Relaxed surfaces of Bi2O2Te (I4/mmm)

Miller indices refer to the conventional cell with roughly a = 4.0 Å, c = 12.8 Å. A slab's termination, or an adsorbate's site, needn't be the most stable one. Unless it was free, the lattice is the bulk crystal's, which may come from another functional.

A (001) slab (8 Bi, 8 O and 4 Te atoms), relaxed in r2SCAN:
20
Lattice="3.9887 0 0 0 7.9773 0 0 0 27.2501" pbc="T T F"
Te 0 0 7.403
Bi 1.994 1.788 9.152
Bi 1.994 6.189 9.152
O 1.994 3.989 10.35
O 1.994 0 10.447
O 0 1.967 10.412
O 0 6.01 10.412
Bi 0 3.989 11.503
Bi 0 0 11.772
Te 1.994 1.953 13.625
Te 1.994 6.025 13.625
Bi 0 0 15.478
Bi 0 3.989 15.747
O 1.994 0 16.803
O 0 1.967 16.838
O 0 6.01 16.838
O 1.994 3.989 16.9
Bi 1.994 1.788 18.098
Bi 1.994 6.189 18.098
Te 0 0 19.847

A (001) slab (4 Bi, 4 O and 2 Te atoms), relaxed in r2SCAN with the first 4 atoms held:
10
Lattice="3.9887 0 0 0 3.9887 0 0 0 25.2784" pbc="T T F"
O 1.994 0 10.428
O 0 1.994 10.428
Bi 0 0 11.653
Te 1.994 1.994 13.625
Te 0 0 7.269
Bi 1.994 1.994 9.051
Bi 0 0 15.356
O 1.994 0 16.822
O 0 1.994 16.822
Bi 1.994 1.994 17.809

A (116) slab (14 Bi, 14 O and 7 Te atoms), relaxed in r2SCAN:
35
Lattice="5.6408 0 0 0 10.6061 0 0 0 24.9188" pbc="T T F"
Bi 0 5.072 7.285
Te 0 1.71 7.376
O 1.358 6.863 7.463
O 4.283 6.863 7.463
Bi 0 8.53 7.843
Bi 2.82 2.377 8.803
O 1.373 4.647 8.955
O 4.268 4.647 8.955
Te 2.82 9.978 9.024
Bi 2.82 6.426 9.095
Bi 0 0.568 10.612
O 1.413 2.362 10.747
O 4.228 2.362 10.747
Bi 0 4.228 10.725
Te 0 7.726 10.709
Bi 2.82 8.922 12.344
O 1.419 0.159 12.459
O 4.222 0.159 12.459
Te 2.82 5.462 12.459
Bi 2.82 2.002 12.575
Te 0 3.198 14.21
Bi 0 6.696 14.194
O 1.413 8.562 14.171
O 4.228 8.562 14.171
Bi 0 10.355 14.307
Bi 2.82 4.498 15.824
Te 2.82 0.946 15.895
O 1.373 6.277 15.964
O 4.268 6.277 15.964
Bi 2.82 8.547 16.116
Bi 0 2.394 17.076
O 1.358 4.061 17.455
O 4.283 4.061 17.455
Te 0 9.214 17.542
Bi 0 5.852 17.634

A (112) slab (12 Bi, 12 O and 6 Te atoms), relaxed in r2SCAN:
30
Lattice="5.6408 0 0 0 6.9894 0 0 0 28.9543" pbc="T T F"
Bi 0 4.09 7.664
Te 2.82 5.764 7.924
O 1.329 2.397 8.128
O 4.312 2.397 8.128
Bi 0 0.764 8.828
Bi 2.82 2.934 9.644
Te 0 4.679 10.55
O 1.385 1.152 10.586
O 4.256 1.152 10.586
Bi 2.82 6.508 11.27
Bi 0 1.7 12.391
O 1.415 0.055 13.163
O 4.226 0.055 13.163
Te 2.82 3.561 13.191
Bi 0 5.337 14.14
Bi 2.82 0.675 14.814
Te 0 2.451 15.764
O 1.405 5.957 15.792
O 4.235 5.957 15.792
Bi 2.82 4.312 16.564
Bi 0 6.493 17.684
Te 2.82 1.333 18.404
O 1.435 4.86 18.368
O 4.206 4.86 18.368
Bi 0 3.078 19.31
Bi 2.82 5.248 20.126
O 1.492 3.614 20.826
O 4.149 3.614 20.826
Te 0 0.248 21.03
Bi 2.82 1.922 21.29

A (103) slab (10 Bi, 10 O and 5 Te atoms), relaxed in r2SCAN:
25
Lattice="3.9887 0 0 -1.9943 8.7575 0 0 0 27.5671" pbc="T T F"
O 1.994 2.191 7.373
Bi 1.994 0.048 7.93
Te 1.994 6.113 8.048
Bi 0 3.046 8.191
O 0 0.893 8.737
O 0 8.386 10.128
Bi 0 6.107 10.515
Te 1.994 3.256 10.733
Bi 0 0.461 11.096
O 1.994 7.018 11.59
O 0 5.619 13.097
Te 1.994 0.582 13.784
Bi 0 3.442 13.774
Bi 1.994 6.481 13.793
O 1.994 4.304 14.47
O 0 2.904 15.977
Bi 0 0.703 16.471
Te 0 6.667 16.834
Bi 1.994 3.816 17.052
O 1.994 1.536 17.44
O 0 0.272 18.83
Bi 1.994 6.876 19.376
Te 0 3.809 19.519
Bi 1.994 1.117 19.637
O 0 7.732 20.194
